Relaxed structures: Rh(111) on Al2SiO5(101) (andalusite structure)

The metal film is strained to fit the substrate, and the learned potential PET-MAD placed it. DFT then relaxed the substrate's upper half and the film's two nearest planes, with the rest of the film rigid.

The substrate's slab alone (16 Al, 40 O and 8 Si atoms), relaxed in r2SCAN+rVV10:
64
Lattice="0 7.8791 0 -9.5476 0 0 0 0 28.0407" pbc="T T F"
O -7.305 1.103 5.501
O -2.531 2.836 5.5
O -4.543 0.967 5.743
O -9.317 2.972 5.743
Al -6.015 0.348 6.413
Si -3.377 1.837 6.405
Si -8.151 2.102 6.405
Al -1.241 3.59 6.412
O -2.306 0.673 6.986
O -7.08 3.266 6.986
O -2.129 5.022 7.153
O -6.903 6.795 7.153
Al -7.286 5.05 7.293
Al -2.513 6.768 7.293
O -8.707 1.139 7.701
O -3.933 2.8 7.701
O -8.966 5.073 7.666
O -4.192 6.745 7.666
O -6.07 1.129 8.038
O -1.296 2.809 8.037
Al -0.879 1.085 8.238
Al -5.653 2.854 8.237
O -5.854 4.717 8.269
O -1.081 7.101 8.269
Al -7.319 0.048 8.715
Al -2.545 3.891 8.715
Si -4.902 5.906 8.825
Si -0.128 5.912 8.825
O -3.765 5.032 9.601
O -8.539 6.787 9.601
O -1.005 4.984 9.797
O -5.779 6.835 9.797
O -0.839 1.034 10.058
O -5.613 2.905 10.058
O -7.657 1.057 10.276
O -2.884 2.881 10.275
Si -6.51 1.969 11.016
Si -1.737 1.969 11.016
Al -4.069 4.01 11.166
Al -8.842 7.807 11.167
O -5.556 0.79 11.596
O -0.783 3.148 11.596
Al -0.968 5.017 11.636
Al -5.742 6.8 11.636
O -5.322 5.077 11.841
O -0.548 6.739 11.84
O -2.454 1.123 12.16
O -7.228 2.814 12.16
O -2.687 5.092 12.177
O -7.461 6.725 12.177
Al -4.121 1.123 12.566
Al -8.896 2.815 12.566
O -9.267 1.071 12.727
O -4.493 2.867 12.727
O -9.099 4.597 12.885
O -4.325 7.22 12.885
Al -5.369 4.298 13.468
Si -8.02 5.753 13.466
Si -3.245 6.063 13.467
Al -0.595 7.519 13.468
O -6.858 4.879 14.127
O -2.083 6.937 14.127
O -4.089 5.066 14.378
O -8.862 6.75 14.377

The strained film alone (48 Rh atoms), relaxed in r2SCAN+rVV10:
48
Lattice="0 7.8791 0 -9.5476 0 0 0 0 28.0407" pbc="T T F"
Rh -7.826 0.029 16.469
Rh -3.052 0.029 16.469
Rh -5.439 1.342 16.469
Rh -0.666 1.342 16.469
Rh -7.826 2.656 16.469
Rh -3.052 2.656 16.469
Rh -5.439 3.969 16.469
Rh -0.666 3.969 16.469
Rh -7.826 5.282 16.469
Rh -3.052 5.282 16.469
Rh -5.439 6.595 16.469
Rh -0.666 6.595 16.469
Rh -9.391 0.031 18.622
Rh -4.617 0.031 18.622
Rh -7.004 1.344 18.622
Rh -2.23 1.344 18.622
Rh -9.391 2.657 18.622
Rh -4.617 2.657 18.622
Rh -7.004 3.97 18.622
Rh -2.23 3.97 18.622
Rh -9.391 5.284 18.622
Rh -4.617 5.284 18.622
Rh -7.004 6.597 18.622
Rh -2.23 6.597 18.622
Rh -6.179 0.031 20.773
Rh -1.405 0.031 20.773
Rh -8.566 1.344 20.773
Rh -3.792 1.344 20.773
Rh -6.179 2.658 20.773
Rh -1.405 2.658 20.773
Rh -8.566 3.971 20.773
Rh -3.792 3.971 20.773
Rh -6.179 5.284 20.773
Rh -1.405 5.284 20.773
Rh -8.566 6.597 20.773
Rh -3.792 6.597 20.773
Rh -7.77 0.031 22.96
Rh -2.996 0.031 22.96
Rh -5.383 1.344 22.96
Rh -0.61 1.344 22.96
Rh -7.77 2.658 22.96
Rh -2.996 2.658 22.96
Rh -5.383 3.971 22.96
Rh -0.61 3.971 22.96
Rh -7.77 5.284 22.96
Rh -2.996 5.284 22.96
Rh -5.383 6.597 22.96
Rh -0.61 6.597 22.96
